Relaxed structures: ZnIrF6

In ZnIrF6, every Ir atom was replaced by Mn or W. Each began in the structure of ZnIrF6, and the atoms and the lattice relaxed within its symmetry.

ZnIrF6 (R-3), spin-polarized, relaxed in r2SCAN+rVV10:
{"group": "R-3", "cell": {"a": 4.907, "c": 13.797}, "sites": [["F", "18f", 0.0062, 0.6824, 0.5825], ["Ir", "3b", 0, 0, 0.5], ["Zn", "3a", 0, 0, 0]]}

ZnMnF6 (R-3), spin-polarized, relaxed in r2SCAN:
{"group": "R-3", "cell": {"a": 4.938, "c": 13.273}, "sites": [["F", "18f", 0.0211, 0.6383, 0.2456], ["Mn", "3b", 0, 0, 0.5], ["Zn", "3a", 0, 0, 0]]}

ZnMnF6 (R-3), spin-polarized, relaxed in PBEsol:
{"group": "R-3", "cell": {"a": 4.998, "c": 13.222}, "sites": [["F", "18f", 0.0212, 0.6312, 0.2457], ["Mn", "3b", 0, 0, 0.5], ["Zn", "3a", 0, 0, 0]]}

ZnMnF6 (R-3), spin-polarized, relaxed in r2SCAN+rVV10:
{"group": "R-3", "cell": {"a": 4.842, "c": 13.282}, "sites": [["F", "18f", 0.0157, 0.3119, 0.5789], ["Mn", "3b", 0, 0, 0.5], ["Zn", "3a", 0, 0, 0]]}

ZnMnF6 (R-3), spin-polarized, relaxed in HSE06:
{"group": "R-3", "cell": {"a": 5.111, "c": 13.254}, "sites": [["F", "18f", 0.0228, 0.4087, 0.2451], ["Mn", "3b", 0, 0, 0.5], ["Zn", "3a", 0, 0, 0]]}

ZnWF6 (R-3), relaxed in r2SCAN+rVV10:
{"group": "R-3", "cell": {"a": 4.902, "c": 14.255}, "sites": [["F", "18f", 0.0072, 0.6547, 0.2494], ["W", "3b", 0, 0, 0.5], ["Zn", "3a", 0, 0, 0]]}

ZnMnF6 (R-3), held on the lattice of ZnIrF6, spin-polarized, relaxed in r2SCAN:
{"group": "R-3", "cell": {"a": 4.998, "c": 13.796}, "sites": [["F", "18f", 0.0178, 0.3996, 0.244], ["Mn", "3b", 0, 0, 0.5], ["Zn", "3a", 0, 0, 0]]}

ZnMnF6 (R-3), held on the lattice of ZnIrF6, spin-polarized, relaxed in PBEsol:
{"group": "R-3", "cell": {"a": 5.036, "c": 13.742}, "sites": [["F", "18f", 0.0179, 0.4045, 0.2441], ["Mn", "3b", 0, 0, 0.5], ["Zn", "3a", 0, 0, 0]]}

ZnMnF6 (R-3), held on the lattice of ZnIrF6, spin-polarized, relaxed in r2SCAN+rVV10:
{"group": "R-3", "cell": {"a": 4.907, "c": 13.797}, "sites": [["F", "18f", 0.0183, 0.3861, 0.2441], ["Mn", "3b", 0, 0, 0.5], ["Zn", "3a", 0, 0, 0]]}

ZnMnF6 (R-3), held on the lattice of ZnIrF6, spin-polarized, relaxed in HSE06:
{"group": "R-3", "cell": {"a": 5.166, "c": 13.761}, "sites": [["F", "18f", 0.0196, 0.5914, 0.2435], ["Mn", "3b", 0, 0, 0.5], ["Zn", "3a", 0, 0, 0]]}
